Relaxed structures: NiAuIn2

Films of NiAuIn2 with (11-20) faces were cut to different thicknesses. Each has the bulk's composition, and bare surfaces. The in-plane lattice was held at the bulk's, and all atoms relaxed.

The (11-20) surface of NiAuIn2 (P-3m1), 4.2 Å film, relaxed in r2SCAN:
8
Lattice="5.2049 0 0 0 7.2362 0 0 0 15.0766" pbc="T T F"
Au 2.602 3.618 6.495
In 4.083 1.268 6.559
Ni 0 3.618 6.614
In 1.121 5.968 6.559
Ni 0 0 8.463
In 1.121 2.35 8.518
In 4.083 4.886 8.518
Au 2.602 0 8.582

The (11-20) surface of NiAuIn2 (P-3m1), 4.2 Å film, relaxed in PBEsol:
8
Lattice="5.17 0 0 0 7.1937 0 0 0 15.0766" pbc="T T F"
Au 2.585 3.597 6.446
In 4.036 1.265 6.607
Ni 0 3.597 6.582
In 1.134 5.929 6.607
Ni 0 0 8.495
In 1.134 2.332 8.469
In 4.036 4.862 8.469
Au 2.585 0 8.63

The (11-20) surface of NiAuIn2 (P-3m1), 6.2 Å film, relaxed in r2SCAN:
12
Lattice="5.2049 0 0 0 7.2362 0 0 0 17.1533" pbc="T T F"
Au 2.602 3.618 6.525
In 4.126 1.28 6.558
Ni 0 3.618 6.556
In 1.079 5.956 6.558
Ni 0 0 8.577
Au 2.602 0 8.577
In 1.104 2.432 8.577
In 4.101 4.804 8.577
In 4.126 1.28 10.596
Ni 0 3.618 10.597
Au 2.602 3.618 10.629
In 1.079 5.956 10.596

The (11-20) surface of NiAuIn2 (P-3m1), 6.2 Å film, relaxed in PBEsol:
12
Lattice="5.17 0 0 0 7.1937 0 0 0 17.1533" pbc="T T F"
Au 2.585 3.597 6.52
In 4.093 1.273 6.571
Ni 0 3.597 6.559
In 1.077 5.921 6.571
Ni 0 0 8.577
Au 2.585 0 8.577
In 1.112 2.423 8.577
In 4.058 4.771 8.577
In 4.093 1.273 10.582
Ni 0 3.597 10.594
Au 2.585 3.597 10.634
In 1.077 5.921 10.582

The (11-20) surface of NiAuIn2 (P-3m1), 8.3 Å film, relaxed in r2SCAN:
16
Lattice="5.2049 0 0 0 7.2362 0 0 0 19.2299" pbc="T T F"
In 4.136 1.297 6.537
In 1.069 5.939 6.537
Ni 0 3.618 6.641
Au 2.602 3.618 6.575
Ni 0 0 8.511
Au 2.602 0 8.524
In 1.111 2.408 8.641
In 4.094 4.828 8.641
In 4.094 1.21 10.588
In 1.111 6.026 10.588
Ni 0 3.618 10.719
Au 2.602 3.618 10.706
Ni 0 0 12.589
Au 2.602 0 12.655
In 1.069 2.321 12.693
In 4.136 4.915 12.693

The (11-20) surface of NiAuIn2 (P-3m1), 8.3 Å film, relaxed in PBEsol:
16
Lattice="5.17 0 0 0 7.1937 0 0 0 19.2299" pbc="T T F"
In 4.104 1.288 6.556
Ni 0 3.597 6.644
Au 2.585 3.597 6.578
In 1.066 5.906 6.556
Ni 0 0 8.525
Au 2.585 0 8.528
In 1.113 2.396 8.643
In 4.057 4.798 8.643
In 4.057 1.201 10.587
In 1.113 5.993 10.587
Ni 0 3.597 10.705
Au 2.585 3.597 10.701
Ni 0 0 12.586
Au 2.585 0 12.652
In 1.066 2.309 12.674
In 4.104 4.885 12.674
